Relaxed point defects in SnPbO4 (P2/c)

Each is one defect in a periodic cell, named by the atoms that it adds and removes. Nearby atoms may have rearranged, and its site needn't be the most stable one. Unless it was free, the lattice is the bulk crystal's, which may come from another functional.

One O vacancy (O63Pb16Sn16, charge +2), loosely relaxed in r2SCAN:
95
Lattice="9.7707 -5.8672 -0.1238 -9.7707 -5.8672 0.1238 0.1929 -5.8672 -10.6945" pbc="T T T"
O 4.03 -12.222 -10.452
O -0.99 -6.578 -10.414
O -5.817 -12.286 -10.272
O -0.915 -12.298 -10.34
O 3.816 -9.413 -10.286
O -1.056 -15.31 -10.208
O -1.138 -9.47 -10.22
O -6.166 -9.488 -10.004
Sn 9.736 -10.974 -9.587
Pb 2.697 -13.432 -9.451
Sn 0.155 -10.77 -9.364
Sn 5.101 -10.725 -9.436
Pb 2.607 -7.754 -9.404
Pb -2.26 -13.592 -9.302
Sn -4.744 -10.778 -9.291
Pb -2.349 -7.839 -9.323
O 6.103 -12.321 -8.473
O 1.418 -9.431 -8.499
O 6.35 -9.419 -8.546
O 1.219 -12.353 -8.401
O -3.519 -9.445 -8.386
O 1.252 -6.333 -8.406
O -3.673 -12.302 -8.315
O 3.901 -11.197 -7.775
O -0.964 -11.196 -7.665
O -0.966 -5.305 -7.67
O -1.033 -14.1 -7.586
O -5.898 -11.177 -7.592
O -1.133 -8.169 -7.571
O 3.739 -8.163 -7.619
O -6.115 -8.181 -7.5
Pb 7.455 -9.846 -6.758
Sn 0.128 -12.701 -6.667
Pb 2.571 -9.846 -6.72
Sn 0.124 -6.833 -6.688
Sn 5.001 -6.84 -6.733
Pb -2.302 -9.854 -6.64
Sn -4.772 -6.821 -6.631
Pb -7.079 -9.877 -6.436
O 1.424 -14.071 -5.858
O 6.3 -8.147 -5.904
O 6.061 -11.148 -5.789
O -3.497 -8.148 -5.786
O 1.399 -8.143 -5.832
O 1.201 -11.165 -5.716
O -3.705 -11.149 -5.668
O 1.182 -5.254 -5.749
O 3.86 -6.386 -5.053
O -0.994 -12.3 -4.985
O -0.992 -6.41 -4.998
O -1.176 -9.41 -4.874
O 3.709 -9.41 -4.943
O -5.902 -6.419 -4.939
O -1.162 -3.557 -4.883
O -5.982 -9.37 -4.744
Sn 4.945 -10.766 -4.069
Pb 7.418 -7.766 -4.115
Sn 0.074 -10.752 -4.01
Pb 2.528 -7.753 -4.026
Pb -2.371 -7.723 -3.991
Sn 0.08 -4.897 -3.997
Sn -4.762 -10.77 -3.933
Pb -7.236 -7.724 -3.892
O 6.208 -9.425 -3.223
O 1.368 -3.568 -3.164
O 1.153 -12.297 -3.057
O -3.529 -9.407 -3.097
O 1.332 -9.425 -3.126
O 6.067 -6.441 -3.12
O -3.738 -6.418 -2.972
O 1.162 -6.429 -3.032
O 3.869 -5.293 -2.38
O -1.046 -11.177 -2.315
O -1.036 -5.299 -2.303
O -1.216 -8.162 -2.211
O 3.619 -8.144 -2.205
O -5.948 -5.288 -2.233
O -1.237 -2.343 -2.224
O -6.118 -8.156 -2.115
Sn 4.958 -6.817 -1.433
Pb 2.493 -3.994 -1.368
Sn 0.027 -1.016 -1.395
Pb 2.449 -9.853 -1.339
Pb -2.4 -9.82 -1.33
Sn -4.854 -6.829 -1.263
Sn 0.035 -6.833 -1.331
Pb -2.438 -4.009 -1.326
O 6.094 -8.227 -0.531
O 1.269 -2.328 -0.477
O 1.048 -11.193 -0.356
O -3.572 -8.157 -0.397
O 1.246 -8.191 -0.377
O 6.037 -5.287 -0.438
O -3.818 -5.282 -0.291
O 1.143 -5.333 -0.334

One Pb vacancy (O64Pb15Sn16, charge -4), loosely relaxed in r2SCAN:
95
Lattice="9.7707 -5.8672 -0.1238 -9.7707 -5.8672 0.1238 0.1929 -5.8672 -10.6945" pbc="T T T"
O 3.955 -12.176 -10.513
O -5.786 -12.308 -10.255
O -0.924 -12.317 -10.339
O -0.885 -6.462 -10.311
O -1.154 -15.329 -10.218
O -1.059 -9.464 -10.191
O -5.826 -9.4 -10.18
O 3.811 -9.393 -10.249
Sn 0.174 -16.609 -9.365
Sn 5.017 -10.852 -9.447
Pb 2.611 -7.734 -9.388
Pb -2.286 -13.638 -9.341
Sn 0.206 -10.848 -9.332
Sn -4.722 -10.744 -9.289
Pb -2.264 -7.773 -9.314
O 6.282 -9.467 -8.589
O 1.272 -15.266 -8.469
O 1.408 -9.389 -8.527
O 6.146 -12.32 -8.439
O -3.391 -9.468 -8.438
O 1.238 -6.439 -8.401
O -3.665 -12.33 -8.344
O 1.271 -12.172 -8.266
O -1.004 -5.324 -7.667
O -5.851 -11.187 -7.606
O -1.019 -11.149 -7.63
O 4.024 -11.09 -7.649
O 3.713 -8.165 -7.59
O -1.228 -14.005 -7.504
O -5.909 -8.224 -7.472
O -1.125 -8.144 -7.516
Pb 2.516 -9.903 -6.771
Pb 7.402 -9.873 -6.792
Pb -7.211 -9.678 -6.769
Sn 4.983 -6.83 -6.761
Sn 0.137 -12.691 -6.72
Sn 0.147 -6.788 -6.692
Pb -2.31 -9.834 -6.624
Sn -4.808 -6.868 -6.629
O 6.233 -8.182 -5.882
O 1.325 -14.027 -5.769
O 1.375 -8.172 -5.849
O 1.213 -5.25 -5.751
O -3.703 -11.173 -5.663
O 1.187 -11.15 -5.669
O 6.086 -11.212 -5.737
O -3.471 -8.161 -5.741
O -1.005 -12.307 -4.981
O 3.685 -9.466 -4.979
O 3.895 -6.487 -5.038
O -0.976 -6.442 -4.984
O -5.902 -6.459 -4.883
O -1.213 -3.599 -4.869
O -6.124 -9.476 -4.821
O -1.179 -9.448 -4.83
Sn 4.919 -10.774 -4.053
Pb 2.513 -7.811 -4.056
Pb 7.4 -7.764 -4.104
Sn -4.837 -10.783 -3.979
Sn 0.096 -10.785 -3.981
Pb -2.372 -7.726 -3.98
Sn 0.109 -4.909 -4.032
Pb -7.257 -7.81 -3.907
O 6.242 -9.465 -3.215
O 1.381 -9.475 -3.141
O -3.561 -9.447 -3.129
O 1.162 -6.458 -3.078
O 6.036 -6.438 -3.106
O 1.341 -3.597 -3.107
O 1.135 -12.355 -3.045
O -3.766 -6.44 -2.976
O 3.842 -5.28 -2.415
O -1.04 -11.175 -2.299
O 3.704 -8.16 -2.317
O -1.059 -5.345 -2.348
O -1.27 -8.158 -2.217
O -5.956 -5.247 -2.209
O -1.206 -2.313 -2.202
O -6.118 -8.172 -2.114
Sn 4.893 -6.823 -1.368
Pb -2.43 -9.834 -1.335
Sn 0.068 -6.864 -1.331
Sn -4.89 -6.787 -1.271
Pb -2.373 -4.006 -1.293
Pb 2.511 -4.033 -1.315
Sn 0.046 -0.964 -1.322
Pb 2.468 -9.676 -1.192
O 6.253 -8.14 -0.58
O 1.174 -8.216 -0.49
O 6.047 -5.282 -0.455
O 1.318 -2.295 -0.493
O 1.104 -11.183 -0.357
O -3.618 -8.145 -0.445
O 1.004 -5.218 -0.436
O -3.74 -5.323 -0.294

One Pb vacancy (O64Pb15Sn16, charge -3, atomic moments summing to 0.8 μB), loosely relaxed in r2SCAN:
95
Lattice="9.7707 -5.8672 -0.1238 -9.7707 -5.8672 0.1238 0.1929 -5.8672 -10.6945" pbc="T T T"
O 3.947 -12.16 -10.521
O -5.792 -12.302 -10.259
O -0.923 -12.318 -10.335
O 3.818 -9.385 -10.254
O -0.885 -6.467 -10.317
O -1.114 -15.312 -10.238
O -1.079 -9.47 -10.188
O -5.858 -9.4 -10.146
Sn 0.167 -16.628 -9.37
Sn 5.02 -10.842 -9.448
Pb 2.611 -7.737 -9.39
Pb -2.279 -13.643 -9.335
Sn -4.716 -10.764 -9.285
Sn 0.203 -10.84 -9.332
Pb -2.272 -7.775 -9.322
O 6.3 -9.472 -8.591
O 1.308 -15.264 -8.503
O 1.404 -9.384 -8.523
O 6.145 -12.32 -8.443
O -3.438 -9.447 -8.414
O 1.245 -6.433 -8.396
O -3.662 -12.335 -8.337
O 1.275 -12.156 -8.256
O 4.023 -11.095 -7.653
O -0.986 -5.313 -7.667
O -5.849 -11.181 -7.6
O -1.023 -11.152 -7.638
O 3.715 -8.168 -7.593
O -1.189 -14.026 -7.52
O -5.948 -8.193 -7.492
O -1.137 -8.144 -7.523
Pb 2.516 -9.904 -6.768
Pb 7.413 -9.869 -6.787
Sn 4.984 -6.839 -6.756
Sn 0.135 -12.686 -6.715
Pb -7.218 -9.723 -6.741
Sn 0.143 -6.8 -6.694
Pb -2.311 -9.837 -6.624
Sn -4.791 -6.851 -6.628
O 6.246 -8.18 -5.887
O 1.35 -14.028 -5.795
O 1.373 -8.175 -5.844
O -3.703 -11.175 -5.664
O 1.187 -11.15 -5.665
O 6.094 -11.206 -5.737
O -3.483 -8.163 -5.746
O 1.209 -5.257 -5.748
O -1.003 -12.31 -4.981
O 3.683 -9.465 -4.973
O 3.891 -6.484 -5.038
O -0.979 -6.441 -4.987
O -5.898 -6.462 -4.894
O -1.203 -3.592 -4.869
O -6.111 -9.468 -4.838
O -1.183 -9.444 -4.832
Sn 4.923 -10.775 -4.058
Pb 2.512 -7.809 -4.055
Pb 7.4 -7.763 -4.104
Sn -4.832 -10.782 -3.98
Sn 0.091 -10.784 -3.981
Pb -2.372 -7.726 -3.98
Sn 0.104 -4.911 -4.025
Pb -7.256 -7.809 -3.908
O 6.234 -9.46 -3.215
O 1.369 -9.468 -3.126
O -3.559 -9.443 -3.128
O 1.158 -6.461 -3.067
O 6.033 -6.44 -3.105
O 1.346 -3.599 -3.114
O 1.139 -12.353 -3.047
O -3.764 -6.439 -2.975
O 3.841 -5.28 -2.421
O -1.039 -11.177 -2.299
O 3.682 -8.162 -2.293
O -1.066 -5.342 -2.347
O -1.259 -8.162 -2.214
O -5.954 -5.253 -2.211
O -1.215 -2.313 -2.198
O -6.115 -8.175 -2.119
Sn 4.892 -6.817 -1.372
Pb -2.429 -9.838 -1.336
Sn 0.052 -6.852 -1.33
Sn -4.888 -6.799 -1.269
Pb -2.382 -4.002 -1.298
Pb 2.513 -4.035 -1.316
Sn 0.046 -0.97 -1.328
Pb 2.473 -9.714 -1.217
O 6.218 -8.159 -0.567
O 1.209 -8.19 -0.462
O 1.315 -2.299 -0.492
O 1.104 -11.179 -0.359
O -3.607 -8.144 -0.441
O 6.053 -5.286 -0.449
O 1.005 -5.223 -0.432
O -3.756 -5.314 -0.294

One Sn vacancy (O64Pb16Sn15, charge -4), loosely relaxed in r2SCAN:
95
Lattice="9.7707 -5.8672 -0.1238 -9.7707 -5.8672 0.1238 0.1929 -5.8672 -10.6945" pbc="T T T"
O 8.67 -12.227 -10.653
O 3.898 -12.304 -10.377
O -1.102 -15.192 -10.254
O -0.916 -12.253 -10.317
O -5.7 -12.329 -10.234
O -5.928 -9.443 -10.17
O -1.079 -9.394 -10.203
O 3.734 -9.402 -10.237
Pb -2.262 -13.687 -9.368
Sn 4.994 -10.758 -9.406
Sn 0.17 -10.742 -9.357
Pb 2.515 -7.595 -9.405
Pb 2.597 -13.69 -9.347
Sn -4.657 -10.758 -9.308
Pb -2.177 -7.595 -9.314
O 1.435 -15.191 -8.453
O 6.04 -12.328 -8.481
O -3.397 -9.402 -8.477
O 1.417 -9.394 -8.512
O 6.263 -9.442 -8.543
O 1.252 -12.256 -8.399
O -3.559 -12.302 -8.336
O 1.436 -6.361 -8.187
O 3.898 -11.144 -7.688
O -5.707 -11.126 -7.57
O -0.932 -11.138 -7.643
O -1.096 -8.206 -7.552
O 3.769 -8.152 -7.639
O -1.144 -5.47 -7.625
O -1.2 -13.98 -7.494
O -5.971 -8.163 -7.438
Pb 7.517 -9.901 -6.824
Sn 5.049 -6.853 -6.772
Sn 0.142 -12.702 -6.719
Pb -7.264 -9.909 -6.683
Pb -2.328 -9.841 -6.682
Pb 2.55 -9.773 -6.738
Sn 0.118 -6.763 -6.731
Sn -4.766 -6.813 -6.606
O 6.271 -8.212 -5.888
O 1.372 -14.029 -5.822
O 6.056 -11.152 -5.773
O -3.492 -8.167 -5.755
O 1.35 -8.156 -5.791
O 1.215 -11.155 -5.744
O 1.181 -5.285 -5.654
O -3.647 -11.199 -5.63
O 3.908 -6.481 -5.051
O -0.992 -12.317 -5.011
O -1.192 -9.471 -4.889
O 3.687 -9.445 -4.928
O -5.886 -6.466 -4.893
O -0.984 -6.484 -4.934
O -6.106 -9.506 -4.838
O -1.193 -3.594 -4.846
Sn 4.958 -10.778 -4.073
Pb 7.413 -7.764 -4.122
Sn 0.094 -10.797 -4.044
Pb -2.356 -7.805 -3.96
Pb 2.501 -7.762 -4.023
Sn 0.05 -4.931 -3.976
Sn -4.812 -10.799 -3.947
Pb -7.272 -7.802 -3.939
O 1.336 -9.458 -3.175
O 6.227 -9.446 -3.215
O 1.129 -12.349 -3.087
O -3.52 -9.505 -3.057
O 6.006 -6.482 -3.093
O 1.337 -3.604 -3.132
O -3.74 -6.465 -3.004
O 1.137 -6.449 -3.008
O -1.038 -11.149 -2.367
O 3.79 -5.333 -2.39
O 3.641 -8.211 -2.255
O -5.913 -5.286 -2.25
O -1.073 -5.288 -2.277
O -1.228 -8.161 -2.199
O -1.205 -2.287 -2.23
O -6.134 -8.166 -2.144
Sn 4.866 -6.853 -1.371
Pb 2.397 -9.902 -1.322
Sn -4.861 -6.812 -1.291
Sn 0.003 -6.834 -1.301
Pb 2.473 -3.971 -1.337
Pb -2.405 -3.904 -1.281
Sn 0.025 -0.891 -1.29
Pb -2.361 -9.909 -1.21
O -3.654 -8.161 -0.461
O 6.145 -8.151 -0.506
O 1.339 -8.116 -0.524
O 5.846 -5.255 -0.452
O 1.239 -2.336 -0.472
O 1.075 -5.269 -0.378
O -8.486 -5.464 -0.272
O -3.757 -5.273 -0.333

One Sn vacancy (O64Pb16Sn15, charge -3, atomic moments summing to 0.8 μB), loosely relaxed in r2SCAN:
95
Lattice="9.7707 -5.8672 -0.1238 -9.7707 -5.8672 0.1238 0.1929 -5.8672 -10.6945" pbc="T T T"
O 8.667 -12.228 -10.659
O 3.907 -12.299 -10.383
O -0.909 -12.273 -10.318
O -1.098 -15.234 -10.236
O -5.709 -12.323 -10.238
O -5.945 -9.444 -10.161
O -1.08 -9.398 -10.204
O 3.743 -9.403 -10.245
Pb -2.268 -13.669 -9.357
Pb 2.601 -13.674 -9.361
Sn 4.999 -10.757 -9.408
Sn 0.169 -10.746 -9.358
Pb 2.528 -7.614 -9.412
Sn -4.662 -10.755 -9.306
Pb -2.19 -7.613 -9.31
O 6.28 -9.442 -8.553
O 1.43 -15.239 -8.471
O 6.049 -12.323 -8.476
O -3.405 -9.401 -8.47
O 1.419 -9.396 -8.513
O 1.245 -12.276 -8.398
O -3.569 -12.296 -8.33
O 1.445 -6.36 -8.174
O 3.898 -11.147 -7.695
O -5.72 -11.126 -7.571
O -0.937 -11.141 -7.647
O -1.094 -8.2 -7.554
O 3.764 -8.147 -7.643
O -1.129 -5.466 -7.636
O -1.176 -13.997 -7.51
O -5.991 -8.165 -7.448
Pb 7.512 -9.9 -6.819
Sn 5.043 -6.848 -6.767
Sn 0.133 -12.693 -6.707
Pb -7.249 -9.914 -6.659
Pb -2.329 -9.839 -6.678
Pb 2.552 -9.779 -6.737
Sn 0.114 -6.772 -6.711
Sn -4.768 -6.817 -6.61
O 6.275 -8.205 -5.896
O 1.375 -14.033 -5.838
O 6.055 -11.152 -5.777
O -3.493 -8.164 -5.757
O 1.355 -8.153 -5.794
O 1.212 -11.152 -5.743
O 1.175 -5.281 -5.659
O -3.652 -11.194 -5.631
O 3.903 -6.474 -5.051
O -0.995 -12.312 -5.004
O -1.191 -9.46 -4.887
O 3.69 -9.441 -4.931
O -5.887 -6.462 -4.899
O -0.992 -6.476 -4.934
O -1.193 -3.588 -4.852
O -6.099 -9.494 -4.832
Sn 4.958 -10.777 -4.073
Pb 7.407 -7.763 -4.122
Sn 0.093 -10.788 -4.043
Pb -2.36 -7.8 -3.957
Pb 2.507 -7.762 -4.022
Sn 0.05 -4.923 -3.977
Sn -4.813 -10.798 -3.946
Pb -7.269 -7.796 -3.938
O 1.337 -9.453 -3.17
O 6.224 -9.443 -3.213
O 1.134 -12.341 -3.086
O -3.527 -9.495 -3.062
O 6.01 -6.476 -3.093
O 1.336 -3.594 -3.135
O -3.738 -6.461 -2.999
O 1.14 -6.445 -3.015
O -1.033 -11.145 -2.361
O 3.794 -5.33 -2.389
O -1.07 -5.287 -2.278
O -1.23 -8.167 -2.182
O 3.638 -8.207 -2.247
O -5.913 -5.286 -2.247
O -1.211 -2.285 -2.228
O -6.133 -8.163 -2.141
Sn 4.871 -6.85 -1.376
Pb 2.402 -9.902 -1.327
Sn -4.859 -6.816 -1.288
Sn 0.011 -6.827 -1.312
Pb 2.474 -3.971 -1.343
Pb -2.408 -3.911 -1.283
Sn 0.027 -0.9 -1.306
Pb -2.375 -9.913 -1.232
O -3.636 -8.163 -0.451
O 1.317 -8.134 -0.51
O 6.149 -8.15 -0.505
O 5.86 -5.257 -0.45
O 1.237 -2.331 -0.47
O 1.08 -5.273 -0.375
O -8.499 -5.463 -0.261
O -3.758 -5.277 -0.327

One interstitial O atom (O65Pb16Sn16, charge -2), loosely relaxed in r2SCAN:
97
Lattice="9.7707 -5.8672 -0.1238 -9.7707 -5.8672 0.1238 0.1929 -5.8672 -10.6945" pbc="T T T"
O -0.854 -12.366 -10.353
O 3.978 -12.353 -10.405
O -5.775 -12.339 -10.283
O 3.797 -9.47 -10.261
O -0.914 -6.471 -10.328
O -1.124 -15.324 -10.2
O -6.018 -9.518 -10.184
O -1.098 -9.489 -10.237
Pb 2.601 -13.699 -9.426
Pb -2.287 -13.612 -9.351
Sn 0.216 -10.793 -9.431
Sn 5.053 -10.838 -9.423
Pb 2.61 -7.742 -9.386
Sn 0.123 -16.671 -9.318
Sn -4.716 -10.789 -9.29
Pb -2.254 -7.818 -9.326
O 6.304 -9.47 -8.579
O 1.414 -15.339 -8.472
O 1.455 -9.457 -8.524
O 6.12 -12.362 -8.448
O 1.277 -12.327 -8.419
O -3.428 -9.499 -8.4
O 1.208 -6.484 -8.365
O -3.648 -12.336 -8.301
O -0.919 -11.161 -7.794
O 3.938 -11.201 -7.704
O -1.141 -14.057 -7.588
O -5.913 -11.242 -7.645
O 3.76 -8.199 -7.61
O -0.993 -5.32 -7.626
O -5.988 -8.222 -7.518
O -1.142 -8.211 -7.517
Pb 7.419 -9.82 -6.775
Sn 0.083 -12.682 -6.726
Pb 2.568 -9.871 -6.729
Sn 0.098 -6.856 -6.667
Sn 4.992 -6.848 -6.725
Pb -2.264 -9.977 -6.609
Pb -7.186 -9.855 -6.569
Sn -4.775 -6.879 -6.6
O 1.419 -13.991 -5.92
O 1.404 -8.179 -5.855
O 6.088 -11.191 -5.795
O -3.487 -8.201 -5.767
O 6.282 -8.147 -5.845
O 1.198 -11.198 -5.714
O -3.906 -11.034 -5.734
O 1.181 -5.305 -5.719
O -1.401 -11.969 -5.42
O 3.836 -6.452 -5.043
O -1.005 -6.447 -4.969
O 3.685 -9.48 -4.932
O -1.127 -9.401 -4.858
O -5.878 -6.461 -4.874
O -1.148 -3.569 -4.915
O -6.161 -9.417 -4.744
Sn 5.014 -10.769 -4.085
Pb 7.615 -7.662 -4.108
Sn 0.077 -10.855 -4.014
Pb -2.365 -7.793 -3.993
Pb 2.507 -7.787 -4.042
Sn 0.072 -4.913 -4.011
Sn -4.862 -10.766 -3.945
Pb -7.454 -7.638 -3.878
O 0.062 -12.973 -3.78
O 6.317 -9.431 -3.297
O 1.249 -9.368 -3.182
O -3.546 -9.475 -3.094
O 6.031 -6.459 -3.149
O 1.148 -6.445 -3.064
O 1.321 -3.585 -3.118
O -3.682 -6.457 -2.985
O 1.704 -11.871 -2.582
O 3.834 -5.324 -2.361
O -1.038 -11.143 -2.296
O 3.625 -8.195 -2.266
O -1.034 -5.298 -2.303
O -6.116 -8.15 -2.175
O -1.275 -8.168 -2.176
O -5.628 -5.111 -2.128
O -1.403 -2.246 -1.989
Pb 2.418 -9.983 -1.437
Sn 0.044 -6.863 -1.37
Sn 4.923 -6.884 -1.43
Pb 2.507 -3.964 -1.375
Sn 0.08 -0.953 -1.41
Pb -2.427 -9.873 -1.297
Sn -4.838 -6.84 -1.296
Pb -2.473 -4.006 -1.322
O 6.066 -8.259 -0.474
O 1.285 -8.221 -0.522
O 1.287 -2.318 -0.479
O -3.629 -8.213 -0.417
O 1.14 -5.325 -0.411
O 5.978 -5.343 -0.444
O 1.065 -11.173 -0.251
O -3.686 -5.406 -0.218

One interstitial O atom (O65Pb16Sn16, charge -1, atomic moments summing to 0.9 μB), loosely relaxed in r2SCAN:
97
Lattice="9.7707 -5.8672 -0.1238 -9.7707 -5.8672 0.1238 0.1929 -5.8672 -10.6945" pbc="T T T"
O 3.966 -12.333 -10.402
O -0.918 -6.454 -10.351
O -5.795 -12.34 -10.29
O -0.881 -12.348 -10.342
O 3.791 -9.457 -10.258
O -1.122 -15.315 -10.206
O -6.018 -9.493 -10.184
O -1.118 -9.475 -10.228
Pb 2.59 -13.676 -9.431
Sn 0.182 -10.788 -9.398
Sn 5.051 -10.811 -9.425
Pb -2.271 -7.774 -9.355
Pb 2.589 -7.749 -9.384
Sn 0.12 -16.655 -9.324
Pb -2.298 -13.614 -9.348
Sn -4.735 -10.79 -9.31
O 6.301 -9.454 -8.573
O 1.397 -15.312 -8.482
O 6.116 -12.337 -8.46
O -3.474 -9.453 -8.452
O 1.425 -9.453 -8.506
O 1.25 -12.323 -8.414
O 1.207 -6.462 -8.365
O -3.66 -12.321 -8.315
O -0.962 -11.173 -7.728
O 3.93 -11.181 -7.712
O -1.153 -14.052 -7.578
O -5.893 -11.206 -7.63
O 3.734 -8.181 -7.612
O -0.995 -5.311 -7.633
O -6.021 -8.192 -7.516
O -1.163 -8.181 -7.55
Pb 7.424 -9.825 -6.774
Sn 0.1 -12.707 -6.72
Pb -2.338 -9.895 -6.684
Pb 2.556 -9.861 -6.729
Sn 0.092 -6.849 -6.672
Sn 4.983 -6.84 -6.741
Pb -7.21 -9.851 -6.592
Sn -4.785 -6.854 -6.625
O 1.413 -14.011 -5.879
O 6.248 -8.169 -5.868
O 1.16 -11.165 -5.755
O 6.084 -11.183 -5.792
O -3.52 -8.183 -5.776
O 1.377 -8.176 -5.833
O -3.806 -11.102 -5.703
O 1.175 -5.3 -5.719
O -1.286 -12.144 -5.242
O -1.021 -6.433 -4.978
O 3.85 -6.448 -5.049
O 3.692 -9.462 -4.946
O -1.187 -9.388 -4.932
O -5.888 -6.445 -4.895
O -1.146 -3.534 -4.892
O -6.114 -9.437 -4.793
Sn -0.003 -10.779 -4.088
Sn 4.989 -10.772 -4.089
Pb 7.474 -7.722 -4.101
Pb -2.387 -7.773 -3.997
Pb 2.507 -7.787 -4.045
Sn 0.071 -4.91 -4.01
Sn -4.846 -10.777 -3.948
Pb -7.31 -7.732 -3.883
O 0.389 -12.772 -3.653
O 6.282 -9.442 -3.273
O 1.315 -9.498 -3.212
O -3.504 -9.501 -3.121
O 1.128 -6.468 -3.066
O 6.016 -6.458 -3.124
O 1.341 -3.595 -3.125
O -3.709 -6.455 -2.99
O 3.815 -5.336 -2.377
O -0.99 -11.132 -2.297
O 3.608 -8.196 -2.266
O -7.864 -6.282 -2.258
O -1.046 -5.297 -2.308
O -6.011 -8.262 -2.178
O -1.249 -8.182 -2.213
O -5.664 -5.124 -2.132
O -1.332 -2.263 -2.096
Pb 2.421 -9.962 -1.411
Sn 0.022 -6.854 -1.358
Sn 4.891 -6.87 -1.419
Pb 2.493 -3.986 -1.355
Sn 0.095 -0.965 -1.38
Pb -2.413 -9.877 -1.304
Sn -4.848 -6.852 -1.29
Pb -2.46 -4.007 -1.315
O 1.273 -8.214 -0.527
O 6.095 -8.23 -0.52
O -3.606 -8.205 -0.429
O 1.115 -5.331 -0.389
O 5.969 -5.33 -0.448
O 1.239 -2.373 -0.431
O 1.071 -11.163 -0.256
O -3.707 -5.393 -0.237

One interstitial Pb atom (O64Pb17Sn16, charge +4), loosely relaxed in r2SCAN:
97
Lattice="9.7707 -5.8672 -0.1238 -9.7707 -5.8672 0.1238 0.1929 -5.8672 -10.6945" pbc="T T T"
O 3.942 -12.335 -10.409
O -0.881 -12.379 -10.271
O -0.863 -6.49 -10.326
O -5.735 -12.289 -10.237
O -1.124 -9.477 -10.224
O -5.994 -9.395 -10.195
O 3.822 -9.445 -10.193
O -1.149 -15.357 -10.135
Sn 5.076 -10.874 -9.511
Sn 0.246 -16.661 -9.439
Pb 2.541 -13.616 -9.405
Sn 0.121 -10.801 -9.381
Sn -4.672 -10.673 -9.373
Pb 2.654 -7.702 -9.427
Pb -2.302 -13.62 -9.285
Pb -2.261 -7.758 -9.345
O 1.393 -9.377 -8.58
O 1.353 -15.261 -8.48
O 6.068 -12.333 -8.427
O 6.333 -9.556 -8.411
O -3.465 -9.359 -8.394
O 1.342 -6.416 -8.376
O -3.595 -12.187 -8.311
O 1.294 -12.205 -8.266
O -0.951 -5.498 -7.83
O -5.848 -10.947 -7.668
O -0.865 -11.114 -7.564
O 3.909 -11.01 -7.643
O -1.071 -8.203 -7.58
O -1.153 -14.077 -7.512
O -6.125 -8.082 -7.474
O 3.771 -7.901 -7.511
Pb 2.06 -10.048 -6.765
Pb 7.958 -10.05 -6.699
Pb 5.007 -9.387 -6.724
Sn 0.179 -6.879 -6.712
Sn 0.067 -12.746 -6.623
Sn -4.763 -12.256 -6.61
Pb -7.257 -9.777 -6.575
Pb -2.27 -9.776 -6.637
Sn -4.762 -6.923 -6.607
O 6.249 -7.898 -5.95
O 1.317 -14.07 -5.755
O 6.107 -11.012 -5.814
O 1.402 -8.209 -5.826
O 1.103 -5.241 -5.773
O -3.402 -8.083 -5.737
O 1.196 -11.361 -5.51
O -3.678 -10.948 -5.547
O -1.047 -6.342 -5.067
O -1.092 -12.286 -4.957
O 3.684 -9.559 -5.041
O 3.844 -6.324 -5.028
O -1.106 -9.396 -4.857
O -5.819 -6.47 -4.906
O -6.062 -9.363 -4.818
O -1.153 -3.512 -4.757
Pb 2.55 -7.753 -4.051
Pb 7.362 -7.703 -4.033
Sn 0.122 -4.932 -3.952
Sn 4.942 -10.88 -3.944
Sn 0.003 -10.795 -3.898
Pb -7.262 -7.761 -3.867
Pb -2.295 -7.753 -3.931
Sn -4.852 -10.677 -3.842
O 6.194 -9.447 -3.264
O 1.395 -9.488 -3.2
O 1.128 -6.51 -3.065
O 5.982 -6.423 -3.097
O 1.369 -3.609 -3.11
O 1.114 -12.355 -3.01
O -3.53 -9.399 -3.017
O -3.693 -6.471 -2.922
O 3.684 -8.241 -2.323
O -1.055 -5.357 -2.306
O 3.811 -5.327 -2.311
O -1.09 -11.233 -2.245
O -1.196 -8.226 -2.167
O -5.973 -5.392 -2.206
O -1.243 -2.362 -2.195
O -6.099 -8.227 -2.104
Pb 2.462 -9.869 -1.384
Sn 4.895 -6.899 -1.405
Pb -2.409 -9.87 -1.257
Sn 0.027 -6.858 -1.322
Pb -2.419 -4.011 -1.333
Pb 2.471 -4.014 -1.306
Sn 0.028 -1.051 -1.322
Sn -4.842 -6.903 -1.233
O 1.248 -8.226 -0.473
O 6.151 -8.225 -0.534
O 1.146 -11.235 -0.396
O 6.026 -5.39 -0.431
O 1.295 -2.363 -0.445
O -3.632 -8.245 -0.315
O 1.106 -5.358 -0.334
O -3.759 -5.327 -0.331
